Relaxed point defects in HgCdSeS (R3m)

Each is one defect in a periodic cell, named by the atoms that it adds and removes. Nearby atoms may have rearranged, and its site needn't be the most stable one. Unless it was free, the lattice is the bulk crystal's, which may come from another functional.

Se in place of one Hg atom (Cd12Hg11S12Se13, charge +2), loosely relaxed in r2SCAN:
48
Lattice="-8.5252 2.461 -6.9658 -2.1313 -8.6135 -6.9658 -10.6565 1.2305 6.9658" pbc="T T T"
S -10.628 -6.135 -11.247
Cd -10.667 -3.676 -10.6
Se -4.121 -7.486 -7.968
Se -14.98 -3.671 -7.953
Se -8.549 0.173 -7.971
Se -6.448 -3.723 -7.944
Se -10.618 -3.606 -7.937
Hg -12.799 -4.867 -7.045
Hg -16.978 -5.011 -6.876
Hg -8.61 -4.973 -6.919
Hg -6.345 -1.285 -6.946
Hg -14.916 -1.223 -6.939
Hg -10.815 -1.225 -6.846
S -12.783 -4.895 -4.449
S -8.55 -4.937 -4.371
S -4.273 -4.942 -4.404
S -14.897 -1.218 -4.393
S -6.419 -1.226 -4.405
S -17.032 -4.918 -4.345
S -19.171 -1.222 -4.348
S -10.638 -1.199 -4.35
S -12.751 2.464 -4.349
Cd -14.871 -6.171 -3.776
Cd -10.699 -6.179 -3.783
Cd -6.414 -6.146 -3.655
Cd -12.78 -2.458 -3.673
Cd -8.532 -2.482 -3.659
Cd -4.286 -2.472 -3.727
Cd -17.017 -2.441 -3.654
Cd -14.911 1.236 -3.674
Cd -6.384 1.218 -3.638
Cd -10.62 1.251 -3.592
Se -10.743 -6.211 -1.016
Se -12.797 -2.483 -1.006
Se -8.543 -2.524 -0.99
Se -4.27 -2.455 -1.048
Se -14.943 1.227 -1.007
Se -6.311 1.22 -0.974
Se -10.626 1.251 -0.941
Se -12.757 -7.367 -0.167
Hg -12.782 0.001 -0.058
Hg -8.491 -0.041 -0.076
Hg -14.939 -3.614 0.02
Hg -10.696 -3.607 0.085
Hg -4.341 -0.122 0.121
S -12.807 -0.01 2.526
S -8.501 -0.013 2.519
Cd -10.652 -1.186 3.184

Se in place of one Cd atom (Cd11Hg12S12Se13, charge +2), loosely relaxed in r2SCAN:
48
Lattice="-8.5252 2.461 -6.9658 -2.1313 -8.6135 -6.9658 -10.6565 1.2305 6.9658" pbc="T T T"
S -10.639 -6.144 -11.399
Cd -10.623 -3.698 -10.627
Se -4.274 -7.318 -7.975
Se -10.614 -3.679 -7.954
Se -6.423 -3.713 -7.972
Se -8.474 -0.045 -7.98
Se -14.896 -3.609 -7.905
Hg -12.751 -4.941 -7.123
Hg -16.822 -5.08 -6.976
Hg -10.64 -1.229 -6.956
Hg -8.546 -4.935 -6.904
Hg -4.381 -4.916 -6.852
Hg -6.457 -1.346 -6.851
Hg -14.802 -1.166 -6.853
Hg -8.795 2.303 -6.94
S -17.062 -4.89 -4.453
S -19.155 -1.251 -4.461
S -12.785 -5.001 -4.405
S -8.414 -4.871 -4.365
S -10.623 -1.231 -4.395
S -12.762 2.482 -4.391
S -4.227 -4.917 -4.344
S -14.876 -1.204 -4.332
S -6.377 -1.21 -4.344
Cd -15.001 -6.202 -3.655
Cd -17.023 -2.443 -3.673
Cd -6.387 1.254 -3.656
Se -10.728 -6.204 -3.614
Cd -6.339 -6.164 -3.61
Cd -12.729 -2.454 -3.646
Cd -4.258 -2.458 -3.634
Cd -8.51 -2.426 -3.61
Cd -10.644 1.229 -3.644
Cd -14.873 1.277 -3.637
Se -10.7 -6.195 -1.307
Se -12.876 -2.526 -1.006
Se -4.21 -2.435 -0.977
Se -15.023 1.181 -1
Se -10.727 1.193 -0.977
Se -6.354 1.254 -0.983
Se -8.441 -2.487 -0.938
Hg -8.525 0.043 -0.181
Hg -10.676 -3.446 -0.029
Hg -12.894 -0.064 -0.044
Hg -4.245 0.003 0.015
S -12.806 -0.008 2.524
S -8.587 0.06 2.571
Cd -10.745 -1.272 3.308

Se in place of one Cd atom (Cd11Hg12S12Se13, charge +1, atomic moments summing to 0.7 μB), relaxed in r2SCAN:
48
Lattice="-8.5252 2.461 -6.9658 -2.1313 -8.6135 -6.9658 -10.6565 1.2305 6.9658" pbc="T T T"
S -10.659 -6.158 -11.378
Cd -10.624 -3.714 -10.623
Se -4.266 -7.366 -7.974
Se -10.572 -3.696 -7.955
Se -6.415 -3.706 -7.974
Se -8.509 -0.021 -7.969
Se -14.879 -3.637 -7.947
Hg -12.726 -4.918 -7.108
Hg -16.891 -5.004 -6.998
Hg -10.666 -1.245 -6.965
Hg -8.629 2.398 -6.96
Hg -4.345 -4.937 -6.927
Hg -6.446 -1.303 -6.919
Hg -14.855 -1.202 -6.898
Hg -8.514 -4.905 -6.772
S -17.08 -4.879 -4.455
S -19.157 -1.28 -4.469
S -12.867 -4.934 -4.449
S -4.195 -4.91 -4.39
S -14.872 -1.196 -4.361
S -10.611 -1.228 -4.401
S -6.352 -1.182 -4.382
S -12.76 2.501 -4.403
S -8.436 -4.869 -4.31
Cd -15.007 -6.161 -3.665
Cd -6.347 -6.107 -3.672
Cd -4.252 -2.456 -3.659
Cd -17.01 -2.437 -3.664
Cd -12.725 -2.442 -3.655
Cd -8.467 -2.443 -3.66
Cd -10.664 1.226 -3.656
Cd -14.855 1.275 -3.633
Cd -6.397 1.265 -3.648
Se -11.075 -6.435 -3.458
Se -10.666 -6.196 -1.048
Se -12.835 -2.499 -1.007
Se -8.458 -2.459 -0.966
Se -4.234 -2.449 -0.992
Se -14.969 1.201 -0.991
Se -10.71 1.21 -0.982
Se -6.348 1.309 -0.978
Hg -8.499 0.058 -0.188
Hg -10.656 -3.548 -0.056
Hg -12.857 -0.053 -0.004
Hg -4.271 -0.01 -0.002
S -8.583 -0.041 2.548
S -12.783 0.002 2.553
Cd -10.726 -1.314 3.312

Hg in place of one S atom (Cd12Hg13S11Se12, charge -2), relaxed in r2SCAN:
48
Lattice="-8.5252 2.461 -6.9658 -2.1313 -8.6135 -6.9658 -10.6565 1.2305 6.9658" pbc="T T T"
Hg -10.093 -5.808 -12.765
Cd -10.679 -3.621 -10.958
Hg -10.91 -6.317 -9.885
Se -10.639 -3.562 -8.105
Se -14.869 -3.682 -7.992
Se -6.393 -3.687 -8.009
Se -3.868 -7.562 -7.832
Se -8.48 0.442 -7.822
Hg -4.349 -5.104 -7.125
Hg -8.589 -4.961 -7.125
Hg -12.694 -4.903 -7.052
Hg -6.588 -1.206 -7.128
Hg -10.46 -1.1 -7.08
Hg -17.053 -4.873 -7.045
S -8.505 -4.909 -4.528
S -4.347 -4.894 -4.509
S -6.413 -1.319 -4.51
S -16.91 -4.932 -4.429
S -12.766 -4.934 -4.447
S -10.705 -1.269 -4.423
S -14.921 -1.232 -4.399
S -19.119 -1.093 -4.423
S -12.841 2.438 -4.416
Cd -6.342 1.172 -3.988
Cd -6.408 -6.163 -3.691
Cd -10.603 -6.122 -3.712
Cd -17.076 -2.473 -3.706
Cd -8.544 -2.467 -3.69
Cd -14.98 1.234 -3.651
Cd -12.815 -2.515 -3.649
Cd -4.369 -2.522 -3.584
Cd -14.848 -6.161 -3.505
Cd -11.182 0.923 -3.27
Se -10.642 -6.154 -1.087
Se -6.258 1.175 -1.128
Se -12.812 -2.496 -0.974
Se -8.501 -2.416 -1.025
Se -14.95 1.219 -0.976
Se -4.254 -2.465 -0.938
Se -10.888 1.102 -0.622
Hg -10.613 -3.735 -0.073
Hg -8.463 0.084 -0.093
Hg -4.046 0.082 -0.102
Hg -6.403 -3.688 -0.01
Hg -13.083 -0.182 0.257
S -8.522 0.026 2.517
S -12.856 -0.039 2.757
Cd -10.627 -1.153 3.468

Hg in place of one S atom (Cd12Hg13S11Se12, charge -1, atomic moments summing to 0.5 μB), relaxed in r2SCAN:
48
Lattice="-8.5252 2.461 -6.9658 -2.1313 -8.6135 -6.9658 -10.6565 1.2305 6.9658" pbc="T T T"
Hg -10.093 -5.795 -12.742
Cd -10.642 -3.542 -10.861
Hg -10.905 -6.321 -9.817
Se -10.639 -3.575 -8.069
Se -14.88 -3.684 -8
Se -6.387 -3.685 -7.997
Se -3.873 -7.576 -7.831
Se -8.495 0.445 -7.817
Hg -17.068 -4.882 -7.073
Hg -12.732 -4.913 -7.051
Hg -8.568 -4.947 -7.094
Hg -10.491 -1.068 -7.097
S -12.764 -4.938 -4.453
S -8.499 -4.904 -4.515
S -4.321 -4.916 -4.52
S -10.701 -1.273 -4.452
S -6.42 -1.284 -4.522
S -16.91 -4.921 -4.445
S -14.921 -1.232 -4.399
S -19.108 -1.1 -4.441
S -12.843 2.444 -4.445
Cd -6.249 1.161 -3.878
Cd -6.402 -6.162 -3.696
Cd -10.604 -6.124 -3.707
Cd -17.069 -2.469 -3.692
Cd -12.814 -2.517 -3.66
Cd -8.541 -2.459 -3.695
Cd -14.979 1.236 -3.661
Cd -4.373 -2.523 -3.614
Cd -14.843 -6.159 -3.51
Cd -11.191 0.919 -3.31
Se -10.663 -6.163 -1.083
Se -6.27 1.18 -1.085
Se -12.813 -2.483 -0.986
Se -4.285 -2.481 -0.964
Se -8.504 -2.427 -1.034
Se -14.942 1.214 -0.987
Se -10.895 1.098 -0.66
Hg -14.991 -3.88 -0.191
Hg -17.244 0.037 -0.196
Hg -10.628 -3.737 -0.105
Hg -4.031 0.044 -0.117
Hg -8.493 0.053 -0.09
Hg -6.425 -3.704 0.004
Hg -13.084 -0.179 0.268
S -8.525 0.027 2.512
S -12.854 -0.039 2.76
Cd -10.62 -1.155 3.467

Hg in place of one Se atom (Cd12Hg13S12Se11, charge -2), loosely relaxed in r2SCAN:
48
Lattice="-8.5252 2.461 -6.9658 -2.1313 -8.6135 -6.9658 -10.6565 1.2305 6.9658" pbc="T T T"
S -10.648 -6.15 -10.923
Cd -10.679 -3.606 -10.463
Se -15.339 -3.806 -7.997
Se -6.365 -3.68 -7.98
Se -3.806 -7.556 -7.752
Se -10.775 -3.542 -7.809
Se -8.443 0.47 -7.757
Hg -8.603 -4.97 -7.399
Hg -13.104 -4.78 -7.168
Hg -10.48 -0.997 -7.057
Hg -17.727 -5.305 -6.739
Hg -20.308 -4.344 -6.297
S -8.379 -4.84 -4.749
S -12.833 -4.888 -4.553
S -14.912 -1.228 -4.531
Cd -10.584 -6.108 -4.399
S -4.267 -4.935 -4.428
S -10.651 -1.214 -4.43
S -6.405 -1.231 -4.428
S -12.765 2.453 -4.43
S -16.941 -4.978 -4.138
S -19.169 -1.121 -4.141
Cd -6.439 -6.147 -3.679
Cd -17.016 -2.45 -3.692
Cd -12.794 -2.456 -3.694
Cd -8.54 -2.507 -3.678
Cd -4.298 -2.483 -3.665
Cd -14.915 1.222 -3.695
Cd -10.719 1.19 -3.57
Cd -6.328 1.166 -3.493
Cd -14.8 -6.158 -3.431
Hg -10.302 -5.95 -1.743
Se -8.834 -2.767 -1.029
Se -4.311 -2.49 -0.986
Se -12.9 -2.326 -1.033
Se -14.852 1.063 -1.035
Se -10.578 1.272 -0.903
Se -6.318 1.049 -0.839
Hg -6.525 -3.767 -0.178
Hg -8.557 -0.345 -0.194
Hg -14.964 -3.842 -0.134
Hg -17.19 0.03 -0.133
Hg -3.965 0.035 -0.092
Hg -12.695 0.048 0.13
Hg -11.331 -4.098 0.229
S -8.514 -0.054 2.417
S -12.767 0.006 2.687
Cd -10.596 -1.135 3.526

Hg in place of one Se atom (Cd12Hg13S12Se11, charge -4), loosely relaxed in r2SCAN:
48
Lattice="-8.5252 2.461 -6.9658 -2.1313 -8.6135 -6.9658 -10.6565 1.2305 6.9658" pbc="T T T"
Hg -9.97 -5.969 -13.037
S -10.749 -6.206 -10.531
Cd -10.634 -3.617 -10.448
Se -14.904 -3.625 -8.079
Se -8.696 0.181 -7.972
Se -4 -7.61 -7.861
Se -10.638 -3.771 -7.776
Se -6.043 -3.468 -7.832
Hg -12.948 -5.083 -7.241
Hg -8.231 -4.755 -7.223
Hg -10.66 -1.264 -7.073
Hg -14.951 -1.234 -6.943
Hg -17.464 -4.191 -6.773
S -12.877 -4.873 -4.617
S -8.445 -4.879 -4.573
S -4.18 -4.908 -4.467
S -6.351 -1.159 -4.481
S -10.68 -1.25 -4.419
S -12.817 2.456 -4.398
S -14.851 -1.174 -4.333
Cd -10.641 -6.151 -4.16
S -19.149 -1.224 -4.199
S -16.958 -4.921 -4.081
Cd -8.475 -2.43 -3.751
Cd -6.336 -6.119 -3.737
Cd -4.217 -2.427 -3.704
Cd -14.831 -6.254 -3.582
Cd -12.767 -2.544 -3.527
Cd -17.011 -2.428 -3.535
Cd -10.819 1.135 -3.496
Cd -6.303 1.207 -3.466
Cd -15.002 1.319 -3.515
Hg -11.294 -6.725 -1.66
Se -8.483 -2.494 -1.126
Se -4.288 -2.441 -1.016
Se -12.392 -2.718 -0.882
Se -15.036 1.857 -0.881
Se -10.986 1.01 -0.842
Se -6.353 1.267 -0.798
Hg -13.56 -0.345 -0.532
Hg -8.663 -0.041 -0.312
Hg -14.68 -3.887 -0.187
Hg -17.125 0.362 -0.193
Hg -4.133 0.06 -0.075
Hg -10.435 -4.383 -0.047
S -8.542 -0.127 2.304
S -12.811 0.002 2.394
Cd -10.718 -1.184 3.273

Hg in place of one Se atom (Cd12Hg13S12Se11, charge -1, atomic moments summing to 0.6 μB), relaxed in r2SCAN:
48
Lattice="-8.5252 2.461 -6.9658 -2.1313 -8.6135 -6.9658 -10.6565 1.2305 6.9658" pbc="T T T"
S -10.673 -6.117 -11.144
Cd -10.672 -3.62 -10.511
Se -14.94 -3.661 -7.967
Se -6.381 -3.599 -7.926
Se -10.65 -3.473 -7.858
Se -4.139 -7.423 -7.846
Se -8.486 0.499 -7.84
Hg -8.548 -4.958 -7.256
Hg -12.75 -4.865 -7.05
Hg -6.594 -1.117 -7.006
Hg -10.529 -0.943 -6.962
Hg -16.66 -5.181 -6.64
S -8.488 -4.885 -4.615
S -12.825 -4.896 -4.435
S -4.29 -4.926 -4.412
S -14.932 -1.187 -4.402
S -10.665 -1.192 -4.39
S -6.454 -1.24 -4.394
S -12.813 2.47 -4.405
Cd -10.647 -6.18 -4.254
S -19.218 -1.142 -4.301
S -17.049 -4.897 -4.199
Cd -6.451 -6.145 -3.699
Cd -4.322 -2.479 -3.663
Cd -14.968 1.298 -3.655
Cd -8.576 -2.506 -3.648
Cd -12.806 -2.423 -3.641
Cd -17.091 -2.343 -3.617
Cd -6.436 1.187 -3.568
Cd -10.695 1.253 -3.61
Cd -14.882 -6.172 -3.52
Hg -10.017 -6.753 -1.652
Se -8.801 -2.843 -0.995
Se -12.716 -2.51 -0.995
Se -4.303 -2.45 -0.986
Se -14.931 1.167 -0.973
Se -6.481 1.097 -0.914
Se -10.703 1.253 -0.944
Hg -8.708 -0.343 -0.249
Hg -14.916 -3.671 -0.067
Hg -10.969 -4.352 0.04
Hg -6.471 -3.608 -0.006
Hg -4.216 0.045 -0.038
Hg -12.802 -0.11 0.052
Hg -12.298 -6.733 0.269
S -8.584 -0.103 2.353
S -12.829 0.011 2.624
Cd -10.674 -1.176 3.438

Cd in place of one S atom (Cd13Hg12S11Se12, charge +2), relaxed in r2SCAN:
48
Lattice="-8.5252 2.461 -6.9658 -2.1313 -8.6135 -6.9658 -10.6565 1.2305 6.9658" pbc="T T T"
Cd -10.639 -3.296 -10.495
Cd -10.681 -6.171 -9.765
Se -14.94 -3.667 -7.957
Se -6.342 -3.662 -7.957
Se -4.356 -7.318 -7.943
Se -10.649 -3.743 -7.878
Se -8.519 -0.119 -7.947
Hg -17.044 -4.97 -7.002
Hg -10.742 -1.197 -6.967
Hg -12.911 -4.9 -6.904
Hg -8.398 -4.849 -6.903
Hg -14.961 -1.25 -6.905
S -17.016 -4.888 -4.437
S -12.764 -4.941 -4.371
S -8.489 -4.902 -4.377
S -4.282 -4.902 -4.421
S -10.661 -1.283 -4.417
S -6.387 -1.259 -4.422
S -19.134 -1.221 -4.441
S -14.914 -1.229 -4.378
S -12.836 2.485 -4.418
Cd -14.912 -6.123 -3.658
Cd -10.604 -6.127 -3.666
Cd -12.811 -2.495 -3.678
Cd -4.257 -2.457 -3.667
Cd -14.958 1.226 -3.676
Cd -6.383 -6.147 -3.638
Cd -17.038 -2.454 -3.637
Cd -8.517 -2.455 -3.639
Cd -10.968 1.052 -3.582
Cd -6.04 1.045 -3.526
Se -10.618 -6.133 -0.986
Se -8.52 -2.493 -0.993
Se -4.315 -2.49 -1.009
Se -12.763 -2.402 -1.015
Se -14.858 1.225 -1.013
Se -10.66 1.229 -0.929
Se -6.433 1.262 -0.909
Hg -10.701 -3.667 -0.04
Hg -14.846 -3.622 -0.009
Hg -4.271 -0.089 -0.001
Hg -16.955 0.028 -0.01
Hg -8.567 -0.117 0.055
Hg -12.83 -0.022 0.116
S -12.769 0.01 2.639
S -8.528 0.025 2.591
Cd -10.625 -1.242 3.303
Hg -10.704 1.198 6.26

Cd in place of one S atom (Cd13Hg12S11Se12, charge +4), relaxed in r2SCAN:
48
Lattice="-8.5252 2.461 -6.9658 -2.1313 -8.6135 -6.9658 -10.6565 1.2305 6.9658" pbc="T T T"
Cd -10.591 -2.98 -10.383
Cd -10.69 -6.177 -8.404
Se -15.04 -3.654 -8.073
Se -4.358 -7.306 -8.005
Se -6.256 -3.611 -8.04
Se -8.516 -0.128 -8.008
Se -10.665 -3.645 -7.88
Hg -17.122 -4.997 -7.02
Hg -8.238 -4.754 -6.931
Hg -15.04 -1.298 -6.907
Hg -10.76 -0.911 -6.912
Hg -13.165 -4.799 -6.839
S -16.967 -4.872 -4.495
S -8.442 -4.875 -4.45
S -4.233 -4.907 -4.496
S -19.096 -1.188 -4.498
S -6.364 -1.215 -4.499
S -12.716 -4.963 -4.41
S -10.663 -1.294 -4.444
S -14.899 -1.221 -4.421
S -12.848 2.487 -4.446
Cd -12.823 -2.523 -3.759
Cd -14.989 1.227 -3.758
Cd -14.877 -6.106 -3.714
Cd -10.527 -6.078 -3.708
Cd -6.335 -6.123 -3.736
Cd -4.296 -2.482 -3.731
Cd -17.026 -2.448 -3.698
Cd -8.469 -2.425 -3.739
Cd -11.334 0.842 -3.379
Cd -5.737 0.924 -3.417
Se -10.628 -6.136 -1.054
Se -8.556 -2.587 -1.109
Se -4.393 -2.532 -1.071
Se -12.733 -2.379 -1.097
Se -14.826 1.243 -1.097
Se -10.735 1.182 -0.883
Se -6.35 1.199 -0.915
Hg -10.766 -3.715 -0.055
Hg -14.795 -3.621 -0.074
Hg -16.932 0.076 -0.078
Hg -8.594 -0.392 0.128
Hg -4.024 -0.244 0.051
Hg -13.104 -0.176 0.234
S -8.523 0.082 2.556
S -12.775 0.007 2.663
Cd -10.595 -1.221 3.248
Hg -10.706 1.196 6.13

Cd in place of one S atom (Cd13Hg12S11Se12, charge -2), loosely relaxed in r2SCAN:
48
Lattice="-8.5252 2.461 -6.9658 -2.1313 -8.6135 -6.9658 -10.6565 1.2305 6.9658" pbc="T T T"
Hg -10.042 -5.769 -12.679
Cd -10.707 -3.56 -11.009
Cd -10.789 -6.222 -9.838
Se -10.657 -3.623 -8.13
Se -14.875 -3.685 -7.991
Se -6.41 -3.696 -8.018
Se -3.882 -7.573 -7.805
Se -8.494 0.438 -7.797
Hg -4.355 -5.104 -7.143
Hg -8.579 -4.955 -7.071
Hg -10.471 -1.132 -7.098
Hg -17.054 -4.889 -7.046
Hg -12.727 -4.938 -7.027
S -8.517 -4.919 -4.499
S -4.387 -4.868 -4.521
S -6.413 -1.361 -4.524
S -16.903 -4.949 -4.425
S -12.772 -4.932 -4.431
S -10.719 -1.284 -4.446
S -14.935 -1.244 -4.393
S -19.115 -1.07 -4.428
S -12.853 2.427 -4.434
Cd -6.338 1.123 -4.026
Cd -6.411 -6.19 -3.694
Cd -10.621 -6.135 -3.691
Cd -17.096 -2.488 -3.718
Cd -8.565 -2.46 -3.697
Cd -12.816 -2.501 -3.639
Cd -4.367 -2.516 -3.57
Cd -14.963 1.221 -3.64
Cd -14.847 -6.161 -3.48
Cd -10.942 1.052 -3.442
Se -10.659 -6.17 -1.064
Se -6.32 1.188 -1.147
Se -12.825 -2.486 -0.966
Se -8.505 -2.422 -1.028
Se -14.943 1.202 -0.967
Se -4.266 -2.47 -0.93
Se -10.887 1.101 -0.695
Hg -17.245 0.022 -0.182
Hg -10.625 -3.734 -0.088
Hg -8.511 0.07 -0.068
Hg -4.083 0.092 -0.117
Hg -6.417 -3.696 0.002
Hg -13.029 -0.154 0.275
S -8.518 0.017 2.533
S -12.854 -0.038 2.783
Cd -10.624 -1.148 3.492

Cd in place of one S atom (Cd13Hg12S11Se12, charge -4), relaxed in r2SCAN:
48
Lattice="-8.5252 2.461 -6.9658 -2.1313 -8.6135 -6.9658 -10.6565 1.2305 6.9658" pbc="T T T"
Hg -10.801 -6.144 -12.599
Cd -10.421 -3.751 -11.063
Cd -10.69 -6.154 -9.618
Se -14.897 -3.683 -7.973
Se -6.428 -3.693 -7.98
Se -10.645 -3.527 -8.032
Se -4.01 -7.51 -7.944
Se -8.487 0.359 -7.864
Hg -17.152 -4.869 -7.172
Hg -12.7 -4.953 -7.055
Hg -8.634 -4.99 -7.073
Hg -6.551 -1.2 -7.059
Hg -4.357 -5.083 -7.046
Hg -10.462 -1.129 -6.93
S -12.773 -4.988 -4.46
S -16.875 -4.873 -4.541
S -8.49 -4.908 -4.452
S -19.009 -1.027 -4.517
S -4.231 -4.958 -4.444
S -14.924 -1.236 -4.401
S -6.417 -1.174 -4.447
S -10.746 -1.401 -4.341
S -12.921 2.43 -4.286
Cd -10.628 1.175 -4
Cd -6.369 1.429 -3.956
Cd -6.356 -6.162 -3.684
Cd -17.075 -2.472 -3.689
Cd -8.505 -2.437 -3.677
Cd -14.909 -6.169 -3.581
Cd -10.597 -6.119 -3.601
Cd -12.867 -2.571 -3.611
Cd -4.404 -2.535 -3.635
Cd -15.048 1.222 -3.624
Se -10.876 -6.287 -0.993
Se -12.854 -2.48 -0.952
Se -4.233 -2.461 -0.97
Se -8.521 -2.433 -1.005
Se -6.197 1.127 -0.974
Se -14.928 1.174 -0.959
Se -10.818 1.153 -0.986
Hg -10.655 -3.823 -0.179
Hg -8.522 0.121 -0.112
Hg -6.371 -3.661 -0.025
Hg -4.04 0.047 0.111
Hg -12.804 -0.042 0.209
S -8.564 0.057 2.5
S -12.875 -0.056 2.746
Cd -10.644 -1.155 3.459

Cd in place of one S atom (Cd13Hg12S11Se12, charge +3, atomic moments summing to 0.5 μB), relaxed in r2SCAN:
48
Lattice="-8.5252 2.461 -6.9658 -2.1313 -8.6135 -6.9658 -10.6565 1.2305 6.9658" pbc="T T T"
Cd -10.617 -3.138 -10.432
Cd -10.707 -6.189 -9.287
Se -4.366 -7.301 -7.969
Se -14.969 -3.664 -7.991
Se -6.324 -3.649 -7.976
Se -8.514 -0.133 -7.97
Se -10.662 -3.761 -7.884
Hg -17.074 -4.966 -7.008
Hg -10.755 -1.099 -6.975
Hg -13.001 -4.873 -6.87
Hg -8.346 -4.816 -6.883
Hg -14.992 -1.269 -6.894
S -16.994 -4.877 -4.455
S -19.114 -1.208 -4.457
S -12.843 2.492 -4.45
S -12.741 -4.946 -4.378
S -8.47 -4.892 -4.384
S -4.264 -4.906 -4.449
S -10.656 -1.293 -4.448
S -14.907 -1.226 -4.387
S -6.379 -1.243 -4.449
Cd -14.894 -6.111 -3.681
Cd -10.575 -6.11 -3.668
Cd -6.364 -6.141 -3.663
Cd -12.811 -2.5 -3.708
Cd -4.26 -2.462 -3.713
Cd -8.5 -2.444 -3.664
Cd -14.964 1.227 -3.708
Cd -17.03 -2.451 -3.648
Cd -11.107 0.972 -3.517
Cd -5.885 0.979 -3.46
Se -4.356 -2.512 -1.052
Se -10.637 -6.141 -0.999
Se -8.529 -2.519 -1.026
Se -12.741 -2.401 -1.047
Se -14.847 1.245 -1.047
Se -10.665 1.225 -0.926
Se -6.453 1.261 -0.915
Hg -10.711 -3.688 -0.043
Hg -14.828 -3.605 -0.034
Hg -4.186 -0.147 -0.011
Hg -16.936 0.04 -0.034
Hg -8.585 -0.208 0.093
Hg -12.942 -0.085 0.143
S -12.759 0.016 2.631
S -8.521 0.049 2.586
Cd -10.608 -1.233 3.283
Hg -10.727 1.187 6.205

Cd in place of one S atom (Cd13Hg12S11Se12, charge -3, atomic moments summing to 0.5 μB), relaxed in r2SCAN:
48
Lattice="-8.5252 2.461 -6.9658 -2.1313 -8.6135 -6.9658 -10.6565 1.2305 6.9658" pbc="T T T"
Hg -10.37 -5.934 -12.65
Cd -10.633 -3.609 -10.995
Cd -10.662 -6.145 -9.687
Se -10.661 -3.541 -8.06
Se -14.89 -3.695 -7.991
Se -6.428 -3.696 -8.012
Se -3.926 -7.563 -7.863
Se -8.492 0.417 -7.824
Hg -4.365 -5.104 -7.134
Hg -8.619 -4.981 -7.099
Hg -17.108 -4.884 -7.107
Hg -12.717 -4.946 -7.036
Hg -10.46 -1.112 -6.975
S -16.898 -4.925 -4.481
S -8.514 -4.914 -4.499
S -4.345 -4.901 -4.508
S -6.424 -1.292 -4.505
S -19.097 -1.065 -4.471
S -12.777 -4.948 -4.44
S -10.736 -1.304 -4.374
S -14.949 -1.249 -4.413
S -12.876 2.419 -4.361
Cd -6.35 1.227 -3.989
Cd -6.405 -6.183 -3.698
Cd -10.611 -6.127 -3.659
Cd -17.108 -2.49 -3.714
Cd -8.551 -2.455 -3.693
Cd -10.71 1.18 -3.678
Cd -12.848 -2.516 -3.632
Cd -4.388 -2.52 -3.608
Cd -14.994 1.205 -3.634
Cd -14.877 -6.166 -3.519
Se -10.761 -6.23 -1.046
Se -12.841 -2.486 -0.964
Se -4.255 -2.483 -0.962
Se -8.522 -2.425 -1.021
Se -6.235 1.136 -1.049
Se -14.923 1.181 -0.966
Se -10.839 1.123 -0.821
Hg -17.223 0.032 -0.167
Hg -10.641 -3.788 -0.137
Hg -8.502 0.092 -0.071
Hg -6.404 -3.686 -0.034
Hg -4.052 0.047 0.009
Hg -12.902 -0.108 0.241
S -8.539 0.023 2.53
S -12.866 -0.045 2.765
Cd -10.643 -1.159 3.481

Cd in place of one Se atom (Cd13Hg12S12Se11, charge +4), relaxed in r2SCAN:
48
Lattice="-8.5252 2.461 -6.9658 -2.1313 -8.6135 -6.9658 -10.6565 1.2305 6.9658" pbc="T T T"
S -10.637 -6.134 -11.246
Cd -10.715 -3.653 -10.637
Se -4.203 -7.267 -7.976
Se -6.353 -3.687 -8.036
Se -10.613 -3.621 -7.974
Se -15.011 -3.512 -7.995
Se -8.564 -0.008 -7.871
Hg -12.848 -4.681 -7.078
Hg -8.495 -4.841 -7.018
Hg -4.368 -4.897 -6.807
Hg -14.74 -1.112 -6.828
Hg -16.521 -5.148 -6.73
Hg -6.436 -1.488 -6.734
Hg -10.961 -1.373 -6.742
Hg -9.05 2.285 -6.655
S -12.815 -4.846 -4.472
Cd -10.695 -6.117 -4.385
S -8.531 -4.905 -4.449
S -19.199 -1.235 -4.363
S -12.71 2.518 -4.443
S -17.025 -4.884 -4.337
S -4.305 -4.891 -4.323
S -14.861 -1.209 -4.335
S -10.634 -1.16 -4.294
S -6.436 -1.194 -4.291
Cd -14.745 1.243 -3.774
Cd -14.863 -6.121 -3.652
Cd -6.44 -6.149 -3.69
Cd -8.566 -2.492 -3.664
Cd -4.314 -2.45 -3.651
Cd -17.015 -2.4 -3.738
Cd -12.728 -2.443 -3.62
Cd -6.351 1.261 -3.626
Cd -10.683 1.287 -3.531
Cd -17.057 2.305 -1.836
Se -8.457 -2.62 -0.989
Se -12.87 -2.506 -0.973
Se -4.196 -2.373 -0.998
Se -14.879 1.198 -0.973
Se -6.339 1.294 -0.966
Se -10.659 1.362 -0.885
Hg -8.504 -0.072 -0.596
Hg -4.21 0.07 -0.033
Hg -12.518 -0.16 0.083
Hg -10.677 -3.195 0.172
S -8.562 -0.017 2.614
S -12.88 0.063 2.568
Cd -10.9 -1.271 3.323
